Relaxed point defects in BiCuP2Se6 (P-31c)

Each is one defect in a periodic cell, named by the atoms that it adds and removes. Nearby atoms may have rearranged, and its site needn't be the most stable one. Unless it was free, the lattice is the bulk crystal's, which may come from another functional.

One Bi vacancy (Bi5Cu6P12Se36, charge -1, atomic moments summing to 1.6 μB), loosely relaxed in r2SCAN+rVV10:
59
Lattice="9.8091 5.6633 0 0 11.3265 0 0 0 13.3082" pbc="T T T"
Se 2.399 3.73 1.409
Se 5.732 9.361 1.447
Se 2.159 11.442 1.442
Se 5.309 5.857 1.614
Se 8.776 7.334 1.722
Se 5.486 12.959 1.694
Se 8.991 15.197 1.697
Se 2.032 7.146 1.79
Se 8.476 11.5 1.75
P 3.277 13.202 2.091
P 6.656 7.496 2.182
P 9.703 13.17 2.339
Bi 3.326 9.344 3.27
Cu 6.431 11.251 3.292
Cu 9.719 16.919 3.33
Bi 6.456 3.894 3.381
Cu 2.372 5.159 3.369
P 3.148 1.832 4.334
P 6.517 7.696 4.425
P 9.767 13.254 4.582
Se 1.081 1.63 4.9
Se 3.919 3.856 4.907
Se 7.42 9.623 4.919
Se 4.556 11.507 4.938
Se 4.432 7.337 5.024
Se 0.899 9.603 4.97
Se 7.67 5.952 5.139
Se 7.692 13.192 5.244
Se 1.051 5.867 5.275
Se 2.178 11.151 8.111
Se 2.073 3.935 8.194
Se 5.361 5.47 8.206
Se 5.391 9.583 8.202
Se 8.594 11.136 8.227
Se 2.39 7.48 8.276
Se 8.917 7.473 8.307
Se 5.707 13.14 8.322
Se 8.673 15.354 8.281
P 3.32 9.4 8.825
P 0.008 3.748 8.852
P 6.589 15.087 8.877
Cu 0.474 11.479 9.827
Bi 3.281 1.895 9.97
Cu 3.686 5.837 9.962
Bi 0.011 7.544 9.974
Bi 6.552 7.534 10.015
Cu 6.939 11.485 10.032
P 0.006 3.779 11.11
P 6.538 3.796 11.134
P 3.273 9.462 11.082
Se 1.135 9.714 11.601
Se 0.858 1.853 11.733
Se 4.406 3.981 11.673
Se 1.241 5.482 11.689
Se 7.701 9.642 11.698
Se 4.537 11.148 11.655
Se 7.729 5.484 11.792
Se 4.079 7.536 11.775
Se 7.419 13.224 11.812

One Bi vacancy (Bi5Cu6P12Se36, charge -3), loosely relaxed in r2SCAN+rVV10:
59
Lattice="9.8091 5.6633 0 0 11.3265 0 0 0 13.3082" pbc="T T T"
Se 8.59 7.559 1.449
Se 2.043 3.67 1.515
Se 5.271 5.843 1.541
Se 5.544 9.437 1.527
Se 5.224 13.045 1.478
Se 1.937 11.396 1.673
Se 8.439 11.467 1.725
Se 9.061 15.12 1.726
Se 2.046 7.134 1.874
P 3.124 1.901 2.112
P 6.54 7.541 2.103
P 9.694 13.104 2.348
Cu 9.73 6.341 3.161
Bi 6.496 15.073 3.224
Cu 6.553 10.824 3.311
Cu 2.32 5.054 3.436
Bi 3.187 9.333 3.423
P 3.201 1.856 4.376
P 6.587 7.582 4.377
P 9.74 13.123 4.614
Se 4.029 3.875 4.856
Se 7.84 5.811 4.854
Se 4.626 11.521 4.874
Se 7.576 9.404 4.979
Se 1.179 1.672 5.085
Se 4.532 7.247 5.06
Se 0.908 5.647 5.249
Se 0.888 9.366 5.174
Se 7.629 13.142 5.202
Se 5.451 5.441 8.125
Se 5.396 9.544 8.129
Se 2.207 11.121 8.071
Se 2.088 3.94 8.182
Se 8.616 11.115 8.209
Se 8.683 15.271 8.235
Se 2.441 7.408 8.332
Se 8.977 7.435 8.315
Se 5.743 13.085 8.383
P 3.35 9.382 8.818
P 0.037 3.743 8.858
P 6.624 15.063 8.885
Cu 0.648 11.685 9.846
Cu 3.913 6.077 9.93
Bi 3.293 1.913 9.969
Bi 0.036 7.534 9.993
Bi 6.585 7.558 9.986
Cu 7.147 11.728 10.088
P 6.536 3.848 11.14
P 3.273 9.493 11.078
P 9.796 9.466 11.125
Se 4.37 4.079 11.585
Se 1.128 9.738 11.567
Se 7.655 9.706 11.643
Se 4.466 11.183 11.743
Se 0.864 1.889 11.777
Se 1.18 5.485 11.79
Se 7.699 5.537 11.832
Se 4.139 7.611 11.83
Se 7.446 13.312 11.905

One Bi vacancy (Bi5Cu6P12Se36, charge -2, atomic moments summing to 0.8 μB), loosely relaxed in r2SCAN+rVV10:
59
Lattice="9.8091 5.6633 0 0 11.3265 0 0 0 13.3082" pbc="T T T"
Se 2.289 3.672 1.435
Se 5.663 9.417 1.485
Se 2.117 11.407 1.523
Se 5.3 5.876 1.596
Se 8.714 7.443 1.617
Se 8.486 11.496 1.74
Se 5.443 12.956 1.677
Se 9.046 15.179 1.671
Se 2.058 7.155 1.828
P 6.62 7.548 2.141
P 3.25 13.185 2.102
P 9.72 13.167 2.339
Bi 6.494 3.863 3.319
Cu 9.61 5.832 3.26
Bi 3.264 9.345 3.337
Cu 6.479 11.248 3.331
Cu 2.328 5.058 3.371
P 3.182 1.849 4.357
P 6.553 7.691 4.403
P 9.778 13.222 4.596
Se 3.987 3.884 4.86
Se 7.481 9.586 4.906
Se 1.138 1.622 4.973
Se 7.749 5.935 5.042
Se 0.876 9.541 5.021
Se 4.583 11.523 4.959
Se 4.494 7.345 5.074
Se 1.031 5.794 5.241
Se 7.681 13.189 5.225
Se 2.187 11.129 8.092
Se 2.078 3.919 8.193
Se 5.376 5.457 8.184
Se 5.394 9.558 8.198
Se 8.601 11.119 8.212
Se 2.385 7.468 8.267
Se 8.923 7.457 8.311
Se 5.705 13.127 8.327
Se 8.665 15.329 8.275
P 3.325 9.384 8.825
P 0.014 3.735 8.852
P 6.586 15.074 8.884
Cu 0.542 11.524 9.839
Cu 3.738 5.893 9.946
Bi 0.01 7.531 9.976
Bi 6.549 7.523 10.023
Cu 7.028 11.567 10.041
Bi 3.276 13.203 9.968
P 6.521 3.796 11.142
P 9.805 9.44 11.112
P 3.258 9.462 11.082
Se 1.116 9.711 11.59
Se 0.85 1.849 11.736
Se 4.381 3.991 11.656
Se 1.214 5.478 11.715
Se 7.685 9.654 11.685
Se 4.513 11.139 11.685
Se 7.694 5.482 11.828
Se 4.072 7.542 11.786
Se 7.418 13.235 11.837

One P vacancy (Bi6Cu6P11Se36, charge +1), loosely relaxed in r2SCAN+rVV10:
59
Lattice="9.8091 5.6633 0 0 11.3265 0 0 0 13.3082" pbc="T T T"
Se 2.412 3.814 1.523
Se 5.36 5.884 1.504
Se 8.646 7.45 1.545
Se 5.646 9.517 1.532
Se 8.575 11.566 1.599
Se 5.371 12.968 1.626
Se 9.066 15.174 1.551
Se 2.178 7.274 1.745
Se 1.942 11.512 1.688
P 6.532 7.601 2.133
P 3.243 1.894 2.18
P 0.029 7.571 2.223
Bi 6.543 3.827 3.23
Cu 9.584 5.749 3.257
Bi 9.789 9.492 3.299
Bi 3.267 9.45 3.367
Cu 6.153 11.263 3.383
Cu 2.763 5.492 3.464
P 3.249 1.974 4.438
P 6.528 7.602 4.397
P 9.746 13.28 4.488
Se 4.176 3.921 4.922
Se 7.776 5.874 4.975
Se 0.854 9.536 5.04
Se 7.396 9.551 4.968
Se 1.183 1.816 5.12
Se 4.469 7.345 5.056
Se 4.423 11.575 5.129
Se 7.65 13.055 5.052
Se 1.078 5.86 5.198
Se 8.525 15.313 8.039
Se 5.336 9.674 8.051
Se 8.976 7.417 8.248
Se 2.371 7.598 8.174
Se 5.175 5.294 8.259
Se 2.007 11.254 8.315
Se 2.448 4.225 8.364
Se 0.017 3.993 8.516
Se 5.883 12.889 8.491
P 3.282 9.511 8.746
P 6.523 14.975 8.9
Bi 6.567 7.605 9.761
Cu 9.581 16.665 9.766
Bi 0.016 7.578 9.86
Bi 3.279 1.93 10.01
Cu 3.46 5.586 10.218
Cu 6.368 11.771 10.687
P 9.8 9.557 10.935
P 3.283 9.384 10.995
P 6.62 3.858 11.162
Se 7.629 9.748 11.389
Se 7.845 5.639 11.589
Se 1.111 9.469 11.552
Se 0.845 2.048 11.682
Se 1.145 5.598 11.673
Se 4.198 7.492 11.655
Se 4.533 3.957 11.858
Se 4.286 11.159 11.863
Se 7.616 13.391 11.957

One P vacancy (Bi6Cu6P11Se36, charge -1, atomic moments summing to 1.5 μB), loosely relaxed in r2SCAN+rVV10:
59
Lattice="9.8091 5.6633 0 0 11.3265 0 0 0 13.3082" pbc="T T T"
Se 2 7.514 1.332
Se 5.714 9.293 1.403
Se 2.106 11.607 1.496
Se 8.745 15.088 1.538
Se 2.498 3.828 1.589
Se 8.6 11.453 1.56
Se 5.307 5.729 1.77
Se 8.729 7.203 1.799
Se 5.473 12.932 1.836
P 9.742 13.213 2.119
P 6.576 7.468 2.264
P 3.313 13.231 2.28
Cu 3.036 5.967 2.917
Bi 3.233 9.492 3.186
Bi 0.035 3.775 3.33
Cu 5.9 10.906 3.309
Cu 9.12 5.272 3.459
Bi 6.498 15.035 3.574
P 0.07 7.58 4.384
P 3.212 1.889 4.542
P 6.497 7.653 4.501
Se 1.451 5.913 4.87
Se 0.867 9.602 4.865
Se 7.399 9.648 4.919
Se 4.407 7.465 5.053
Se 1.134 1.726 5.152
Se 4.334 11.412 5.152
Se 7.915 12.971 5.248
Se 4.134 3.728 5.252
Se 7.636 5.948 5.307
Se 2.392 7.638 8.013
Se 5.39 9.695 8.137
Se 2.13 11.242 8.191
Se 8.99 11.04 8.304
Se 5.172 5.42 8.41
Se 5.872 13.128 8.4
Se 8.64 15.537 8.371
Se 2.096 3.784 8.549
Se 8.947 7.676 8.452
P 3.306 9.48 8.761
P 6.555 3.81 9.02
Cu 7.318 11.807 9.841
P 0.048 3.748 9.897
Cu 9.752 5.855 9.929
Bi 0.126 7.494 9.865
Cu 3.202 5.35 10.02
Bi 6.56 7.73 9.962
Bi 3.332 13.114 10.12
P 3.243 9.41 11.045
P 6.596 3.807 11.278
Se 7.902 9.745 11.272
Se 0.767 1.97 11.388
Se 1.195 5.329 11.363
Se 3.946 7.377 11.584
Se 1.136 9.803 11.59
Se 4.637 10.896 11.757
Se 7.561 13.233 11.847
Se 4.505 3.867 11.929
Se 7.703 5.598 11.853

One P vacancy (Bi6Cu6P11Se36, charge -3), loosely relaxed in r2SCAN+rVV10:
59
Lattice="9.8091 5.6633 0 0 11.3265 0 0 0 13.3082" pbc="T T T"
Se 1.996 7.492 1.286
Se 5.721 9.339 1.423
Se 2.11 11.647 1.435
Se 8.587 11.489 1.513
Se 8.75 15.13 1.622
Se 2.566 3.876 1.66
Se 5.299 5.757 1.791
Se 8.711 7.195 1.802
Se 5.482 12.939 1.892
P 9.736 13.232 2.115
P 3.309 1.921 2.287
P 6.57 7.493 2.272
Cu 3.135 6.305 3.065
Bi 3.186 9.508 3.118
Bi 0.025 3.822 3.28
Cu 5.84 10.887 3.369
Cu 9.191 5.438 3.639
Bi 6.486 15.046 3.628
P 0.049 7.553 4.379
P 3.171 1.865 4.547
P 6.487 7.667 4.509
Se 1.43 5.882 4.871
Se 0.875 9.539 4.925
Se 7.393 9.652 4.929
Se 1.055 1.691 5.076
Se 4.376 7.545 5.065
Se 4.238 11.363 5.177
Se 7.889 12.927 5.222
Se 4.123 3.656 5.351
Se 7.565 5.956 5.398
Se 8.493 15.401 8.052
Se 2.498 7.567 8.156
Se 5.334 9.754 8.237
Se 5.135 5.426 8.347
Se 8.967 11.046 8.286
Se 1.962 3.604 8.408
Se 1.985 11.142 8.378
Se 5.717 13.069 8.354
Se 8.927 7.607 8.603
P 6.503 3.763 8.807
P 3.293 9.444 8.94
Bi 0.126 7.497 9.804
Cu 7.215 11.72 9.776
P 0.044 3.767 9.917
Cu 3.301 4.905 9.957
Bi 6.59 7.682 10
Bi 3.22 13.167 10.135
Cu 0.435 11.572 10.3
P 6.631 15.126 11.098
Se 1.247 5.451 11.236
P 3.295 9.41 11.269
Se 7.864 9.768 11.284
Se 0.848 2.203 11.615
Se 7.86 5.532 11.659
Se 7.541 13.227 11.739
Se 4.558 3.938 11.845
Se 1.17 9.702 11.772
Se 4.619 11.026 11.843
Se 4.003 7.467 11.879

One P vacancy (Bi6Cu6P11Se36, charge -4, atomic moments summing to 0.7 μB), loosely relaxed in r2SCAN+rVV10:
59
Lattice="9.8091 5.6633 0 0 11.3265 0 0 0 13.3082" pbc="T T T"
Se 2.016 7.498 1.265
Se 5.74 9.351 1.417
Se 2.1 11.658 1.441
Se 8.605 11.492 1.503
Se 8.76 15.127 1.607
Se 2.58 3.876 1.66
Se 5.307 5.762 1.789
Se 8.723 7.188 1.82
Se 5.486 12.927 1.89
P 9.753 13.235 2.107
P 3.316 1.921 2.294
P 6.576 7.498 2.275
Cu 3.155 6.343 3.072
Bi 3.194 9.52 3.104
Bi 0.037 3.822 3.282
Cu 5.838 10.884 3.373
Cu 9.154 5.402 3.641
Bi 6.487 15.045 3.63
P 0.046 7.56 4.375
P 6.492 7.668 4.513
P 3.181 1.876 4.557
Se 1.431 5.893 4.873
Se 0.879 9.546 4.921
Se 7.406 9.655 4.933
Se 1.068 1.709 5.098
Se 4.38 7.556 5.077
Se 4.245 11.371 5.183
Se 7.888 12.932 5.228
Se 4.135 3.666 5.366
Se 7.564 5.949 5.414
Se 8.485 15.37 8.025
Se 2.526 7.546 8.188
Se 8.934 11.074 8.233
Se 1.992 3.624 8.343
Se 5.354 9.753 8.264
Se 5.706 13.066 8.343
Se 5.139 5.419 8.356
Se 1.987 11.119 8.359
Se 8.913 7.554 8.558
P 6.498 15.074 8.797
P 3.304 9.439 8.953
Bi 0.115 7.439 9.809
Cu 7.168 11.658 9.774
P 0.035 3.764 9.922
Cu 3.276 4.908 9.97
Bi 6.629 7.693 10.014
Bi 3.167 1.878 10.103
Cu 0.389 0.28 10.203
P 6.634 15.111 11.093
Se 1.257 5.477 11.306
P 3.286 9.433 11.286
Se 7.819 9.756 11.349
Se 7.882 5.507 11.646
Se 0.861 2.157 11.653
Se 1.157 9.711 11.748
Se 7.517 13.198 11.724
Se 4.563 3.942 11.836
Se 4.04 7.508 11.911
Se 4.562 11.074 11.872

One Se vacancy (Bi6Cu6P12Se35, charge -2), loosely relaxed in r2SCAN+rVV10:
59
Lattice="9.8091 5.6633 0 0 11.3265 0 0 0 13.3082" pbc="T T T"
Se 1.971 7.546 1.252
Se 2.424 3.753 1.486
Se 5.643 9.428 1.549
Se 8.551 7.324 1.606
Se 2.057 11.525 1.605
Se 8.48 11.569 1.558
Se 8.769 15.214 1.659
Se 5.206 5.778 1.821
Se 5.424 12.952 1.903
P 9.706 13.275 2.146
P 6.474 7.529 2.296
P 3.255 13.204 2.301
Cu 2.813 5.884 2.754
Bi 9.744 9.507 3.23
Bi 3.178 9.394 3.26
Cu 9.314 5.646 3.37
Cu 5.799 10.919 3.474
Bi 6.462 3.743 3.597
P 9.797 13.208 4.402
P 3.116 1.872 4.54
P 6.514 7.65 4.555
Se 1.401 5.846 4.797
Se 0.981 1.687 5.018
Se 0.87 9.45 5.029
Se 7.393 9.649 4.985
Se 7.767 5.963 5.216
Se 4.466 7.476 5.214
Se 4.176 11.377 5.227
Se 7.793 12.927 5.188
Se 4.102 3.677 5.257
Se 5.446 5.278 7.883
Se 8.749 15.063 8.03
Se 8.908 11.169 8.149
Se 5.282 9.806 8.219
Se 2.214 3.927 8.32
Se 5.733 12.943 8.378
Se 1.992 11.088 8.486
Se 2.638 7.373 8.588
P 6.635 14.964 8.625
P 0.034 3.507 8.658
P 3.343 9.421 9.114
Bi 6.674 7.59 9.471
Cu 0.094 10.503 9.91
Cu 7.274 11.698 9.935
Bi 3.279 1.955 10.045
Cu 4.328 6.453 10.101
Bi 0.147 7.409 10.089
P 6.644 3.901 10.88
P 9.728 9.378 10.892
Se 7.963 5.621 11.279
Se 4.529 4.301 11.392
P 3.321 9.468 11.44
Se 7.56 9.64 11.387
Se 0.759 1.862 11.688
Se 1.156 5.343 11.729
Se 7.391 13.348 11.761
Se 1.166 9.661 11.896
Se 4.516 11.2 11.933
Se 4.051 7.605 12.269

One Se vacancy (Bi6Cu6P12Se35, charge -1, atomic moments summing to 0.7 μB), loosely relaxed in r2SCAN+rVV10:
59
Lattice="9.8091 5.6633 0 0 11.3265 0 0 0 13.3082" pbc="T T T"
Se 2.451 3.774 1.497
Se 2.074 7.428 1.534
Se 8.581 11.563 1.536
Se 8.605 7.345 1.594
Se 5.65 9.449 1.558
Se 2.063 11.518 1.614
Se 8.908 15.199 1.629
Se 5.258 5.814 1.71
Se 5.443 12.958 1.794
P 6.508 7.54 2.238
P 3.284 13.206 2.244
P 9.781 13.251 2.186
Cu 2.888 5.645 3.098
Bi 3.228 9.441 3.34
Bi 9.779 9.487 3.252
Bi 6.522 3.77 3.444
Cu 9.435 5.685 3.367
Cu 5.93 11.038 3.463
P 9.799 13.216 4.449
P 3.183 1.922 4.496
P 6.529 7.617 4.497
Se 1.069 1.699 5.029
Se 1.277 5.829 4.982
Se 7.424 9.581 4.994
Se 4.102 3.819 5.079
Se 0.87 9.465 5.061
Se 7.741 12.97 5.111
Se 7.768 5.92 5.162
Se 4.47 7.416 5.15
Se 4.311 11.486 5.216
Se 5.428 5.413 7.993
Se 8.779 11.139 8.15
Se 8.703 15.165 8.09
Se 2.099 3.885 8.249
Se 5.27 9.801 8.279
Se 5.673 13.061 8.331
Se 1.919 11.103 8.449
Se 2.537 7.424 8.467
P 9.751 9.172 8.704
P 6.6 15.029 8.717
P 3.262 9.447 9.043
Bi 6.727 7.61 9.627
Cu 4.24 6.312 9.944
Cu 7.124 11.616 9.868
Bi 3.217 1.945 10.016
Bi 0.082 7.395 10.042
Cu 0.056 10.558 10.015
P 9.728 9.399 10.932
P 6.58 3.864 10.973
P 3.304 9.446 11.333
Se 7.893 5.583 11.44
Se 4.451 4.206 11.472
Se 7.586 9.678 11.497
Se 0.74 1.843 11.671
Se 1.168 5.368 11.702
Se 7.354 13.29 11.747
Se 1.172 9.542 11.893
Se 4.463 11.195 11.853
Se 4.168 7.571 12.02

One interstitial Bi atom (Bi7Cu6P12Se36, charge +1), relaxed in r2SCAN+rVV10:
61
Lattice="9.8091 5.6633 0 0 11.3265 0 0 0 13.3082" pbc="T T T"
Bi 6.924 15.134 0.902
Se 2.443 3.697 1.434
Se 8.536 7.412 1.512
Se 2.163 11.427 1.506
Se 8.54 11.711 1.499
Se 9.61 15.405 1.542
Se 2.183 7.244 1.631
Se 5.571 9.468 1.556
Se 5.131 5.872 1.799
Se 5.41 12.871 2.011
P 0.087 7.59 2.189
P 6.471 7.586 2.242
P 3.238 13.156 2.259
Cu 2.783 5.357 3.19
Bi 9.739 9.553 3.237
Cu 9.337 5.864 3.271
Bi 3.162 9.429 3.386
Cu 5.791 10.818 3.574
Bi 6.453 14.957 3.909
P 3.009 1.924 4.492
P 0 7.573 4.482
P 6.492 7.613 4.502
Se 0.867 1.656 4.925
Se 1.22 5.81 5.032
Se 7.387 9.599 4.975
Se 7.779 5.933 5.138
Se 3.708 3.856 5.168
Se 4.452 7.404 5.176
Se 0.84 9.459 5.15
Se 7.799 12.86 5.224
Se 4.188 11.519 5.251
Se 5.433 5.485 8.021
Se 5.349 9.68 8.09
Se 8.673 15.19 8.08
Se 2.117 3.949 8.204
Se 8.995 7.482 8.249
Se 8.704 11.14 8.172
Se 2.465 7.452 8.292
Se 1.988 11.14 8.291
Se 5.638 13.111 8.255
P 6.597 15.056 8.679
P 3.297 9.437 8.836
P 0.06 3.732 8.853
Cu 6.75 11.146 9.666
Cu 3.906 6.043 9.839
Bi 6.594 7.585 9.842
Bi 0.075 7.512 9.941
Bi 3.266 1.918 9.958
Cu 0.418 11.375 10.182
P 6.568 3.834 10.902
P 3.372 9.454 11.099
P 9.792 9.461 11.109
Se 4.45 4.122 11.492
Se 7.896 5.534 11.454
Se 7.648 9.697 11.595
Se 7.384 13.249 11.63
Se 1.219 5.478 11.723
Se 1.267 9.563 11.711
Se 4.579 11.179 11.65
Se 0.852 1.894 11.806
Se 4.257 7.556 11.758

One interstitial Bi atom (Bi7Cu6P12Se36, charge +3), loosely relaxed in r2SCAN+rVV10:
61
Lattice="9.8091 5.6633 0 0 11.3265 0 0 0 13.3082" pbc="T T T"
Bi 6.801 15.048 0.403
Se 5.679 9.389 1.47
Se 2.149 11.57 1.48
Se 8.544 11.682 1.529
Se 2.599 3.864 1.592
Se 8.675 7.23 1.58
Se 2.119 7.306 1.617
Se 5.251 5.779 1.804
Se 5.543 12.864 1.976
Se 9.191 15.354 1.97
P 6.608 7.51 2.178
P 3.322 13.229 2.211
P 0.039 7.563 2.283
Bi 9.796 9.443 3.153
Bi 3.247 9.46 3.226
Cu 3.005 5.817 3.472
Cu 5.995 10.79 3.463
Bi 6.559 15.033 3.907
Cu 9.759 16.799 4.349
P 6.528 7.593 4.425
P 3.21 1.869 4.455
P 0.054 7.484 4.545
Se 4.423 7.41 5.032
Se 7.479 9.53 4.952
Se 1.077 1.829 5.063
Se 1.174 5.685 5.098
Se 4.067 3.789 5.175
Se 1.124 9.294 5.243
Se 4.327 11.43 5.156
Se 7.827 12.936 5.314
Se 7.661 5.918 5.373
Se 5.588 13.195 7.994
Se 8.637 15.34 8.04
Se 5.39 9.495 8.071
Se 2.143 11.137 8.12
Se 2.06 3.899 8.171
Se 5.231 5.526 8.233
Se 2.429 7.433 8.209
Se 8.539 11.077 8.307
Se 8.964 7.388 8.406
P 6.542 3.788 8.537
P 3.3 9.366 8.782
P 9.804 9.377 8.903
Cu 6.167 11.34 9.493
Bi 0.067 7.533 9.842
Cu 3.189 5.348 9.918
Bi 3.277 13.152 9.896
Bi 6.534 7.612 10.005
Cu 0.555 11.617 9.952
P 6.575 15.039 10.742
P 3.317 9.421 11.044
P 0.051 3.774 11.145
Se 7.905 5.34 11.49
Se 1.183 9.714 11.542
Se 7.335 13.085 11.467
Se 4.54 3.983 11.589
Se 1.296 5.545 11.622
Se 4.633 11.122 11.558
Se 4.081 7.502 11.707
Se 1.042 1.913 11.814
Se 7.793 9.584 11.805

One interstitial Bi atom (Bi7Cu6P12Se36, charge -1), loosely relaxed in r2SCAN+rVV10:
61
Lattice="9.8091 5.6633 0 0 11.3265 0 0 0 13.3082" pbc="T T T"
Se 9.371 11.541 0.157
Se 5.051 13.286 1.345
Se 5.549 9.267 1.376
Se 1.913 3.812 1.554
Se 5.358 5.796 1.649
Se 1.921 11.487 1.604
Se 9.025 15.149 1.757
Se 8.67 7.31 1.927
Se 2.137 7.325 1.957
P 2.998 1.969 2.138
P 6.521 7.5 2.334
Bi 7.922 11.361 2.348
P 9.777 13.203 2.491
Cu 5.278 11.268 2.641
Bi 6.481 15.061 3.347
Cu 2.501 5.292 3.425
Bi 3.119 9.449 3.538
Cu 9.282 5.383 3.644
Bi 9.711 9.381 3.754
P 3.21 1.91 4.414
P 6.374 7.544 4.591
P 0.025 7.698 4.726
Se 4.003 3.923 4.904
Se 4.722 11.678 4.906
Se 7.501 5.736 5.233
Se 4.296 7.298 5.154
Se 1.304 1.378 5.252
Se 7.277 9.362 5.334
Se 0.897 9.67 5.3
Se 7.739 13.174 5.324
Se 1.144 5.906 5.381
Se 2.131 3.745 8.031
Se 8.691 11.086 8.14
Se 5.28 5.401 8.164
Se 2.434 7.583 8.199
Se 5.412 9.668 8.197
Se 2.251 11.235 8.198
Se 8.652 15.409 8.248
Se 8.955 7.349 8.283
Se 5.845 13.065 8.483
P 0.068 3.648 8.717
P 3.365 9.448 8.846
P 6.596 15.125 8.917
Cu 3.687 5.519 9.945
Bi 0.075 7.594 9.878
Bi 6.576 7.578 9.936
Cu 0.561 11.561 9.924
Bi 3.396 13.21 10.036
Cu 7.304 11.772 10.13
P 0.112 3.782 10.944
P 3.287 9.44 11.098
P 6.65 3.848 11.164
Se 1.536 5.487 11.231
Se 7.761 9.655 11.51
Se 1.14 9.702 11.595
Se 4.525 4.022 11.726
Se 7.784 5.615 11.741
Se 4.085 7.504 11.724
Se 0.919 1.918 11.755
Se 4.534 11.106 11.755
Se 7.732 13.31 11.995

One interstitial Bi atom (Bi7Cu6P12Se36, charge +2, atomic moments summing to 0.7 μB), relaxed in r2SCAN+rVV10:
61
Lattice="9.8091 5.6633 0 0 11.3265 0 0 0 13.3082" pbc="T T T"
Bi 6.694 15.009 0.599
Se 8.514 7.426 1.389
Se 2.47 3.702 1.457
Se 5.496 9.441 1.526
Se 8.486 11.664 1.504
Se 2.136 7.22 1.732
Se 9.301 15.289 1.69
Se 5.148 5.835 1.794
Se 1.86 11.413 1.771
Se 5.338 12.775 1.937
P 0.009 7.534 2.238
P 6.457 7.577 2.164
P 3.186 13.131 2.277
Cu 9.787 6.494 3.223
Bi 9.707 9.526 3.179
Cu 2.662 5.32 3.315
Bi 3.137 9.365 3.455
Cu 5.8 10.833 3.54
Bi 6.573 15.078 3.821
P 6.548 7.607 4.423
P 3.138 1.959 4.514
P 9.774 13.192 4.515
Se 7.392 9.601 4.927
Se 4.013 3.931 5.023
Se 7.968 6 4.98
Se 1.066 5.722 5.127
Se 1.032 1.903 5.157
Se 4.531 7.343 5.153
Se 0.87 9.374 5.214
Se 7.726 12.911 5.225
Se 4.236 11.524 5.266
Se 5.51 5.577 7.988
Se 5.376 9.61 8.11
Se 5.648 13.207 8.067
Se 8.73 15.241 8.072
Se 2.074 4.047 8.233
Se 2.048 11.106 8.19
Se 2.451 7.411 8.294
Se 9.014 7.465 8.345
Se 8.514 11.107 8.368
P 6.628 15.09 8.569
P 3.302 9.401 8.808
P 0.033 3.766 8.929
Cu 3.906 6.01 9.775
Bi 3.32 13.23 9.833
Bi 6.594 7.591 9.928
Cu 0.476 0.312 10.025
Bi 0.071 7.523 9.951
Cu 6.602 10.7 10.036
P 6.557 3.8 10.782
P 3.326 9.453 11.069
P 0.072 3.783 11.192
Se 4.443 4.12 11.4
Se 7.881 5.425 11.504
Se 7.286 13.178 11.55
Se 1.218 9.674 11.63
Se 4.592 11.184 11.576
Se 4.192 7.557 11.748
Se 1.019 1.89 11.825
Se 1.228 5.518 11.788
Se 7.758 9.535 11.825

One interstitial Cu atom (Bi6Cu7P12Se36, charge +1), loosely relaxed in r2SCAN+rVV10:
61
Lattice="9.8091 5.6633 0 0 11.3265 0 0 0 13.3082" pbc="T T T"
Se 8.514 7.665 1.149
Se 2.382 11.487 1.239
Se 2.505 3.77 1.345
Se 5.461 9.416 1.481
Se 8.612 11.797 1.474
Se 5.336 5.789 1.569
Se 5.601 12.974 1.745
Se 2.173 7.293 1.767
Se 9.103 15.382 1.93
P 3.426 13.228 2.049
P 6.491 7.546 2.092
Cu 0.364 0.797 2.271
P 0.079 7.652 2.351
Bi 9.735 9.6 3.028
Cu 2.695 5.237 3.281
Bi 6.518 3.799 3.441
Bi 3.232 9.416 3.395
Cu 5.851 10.951 3.358
Cu 9.588 16.387 4.184
P 3.172 1.892 4.285
P 6.567 7.655 4.347
P 9.786 13.138 4.609
Se 0.976 1.632 4.667
Se 7.413 9.654 4.807
Se 3.995 3.838 4.949
Se 4.514 7.455 5.044
Se 1.102 5.659 5.117
Se 7.687 13.023 5.149
Se 7.634 5.925 5.248
Se 4.314 11.567 5.162
Se 1.048 9.204 5.457
Se 5.35 5.429 8.096
Se 8.912 7.585 8.095
Se 5.228 9.69 8.127
Se 8.693 11.222 8.12
Se 8.61 15.2 8.127
Se 2.11 3.917 8.159
Se 2.442 7.394 8.384
Se 1.86 11.082 8.415
Se 5.643 13.05 8.354
P 0.025 3.774 8.761
P 6.528 15.035 8.788
P 3.231 9.401 8.902
Bi 6.583 7.611 9.81
Cu 3.856 5.981 9.943
Cu 7.113 11.726 9.937
Bi 3.199 1.877 9.991
Bi 0.038 7.485 10.014
Cu -0.001 10.562 10.083
P 6.53 3.84 11.035
P 9.77 9.463 11.021
P 3.335 9.424 11.169
Se 7.836 5.556 11.523
Se 7.615 9.765 11.477
Se 4.405 4.066 11.579
Se 4.557 11.158 11.645
Se 0.731 1.886 11.699
Se 1.212 5.451 11.692
Se 4.283 7.541 11.789
Se 7.404 13.31 11.807
Se 1.242 9.492 11.888
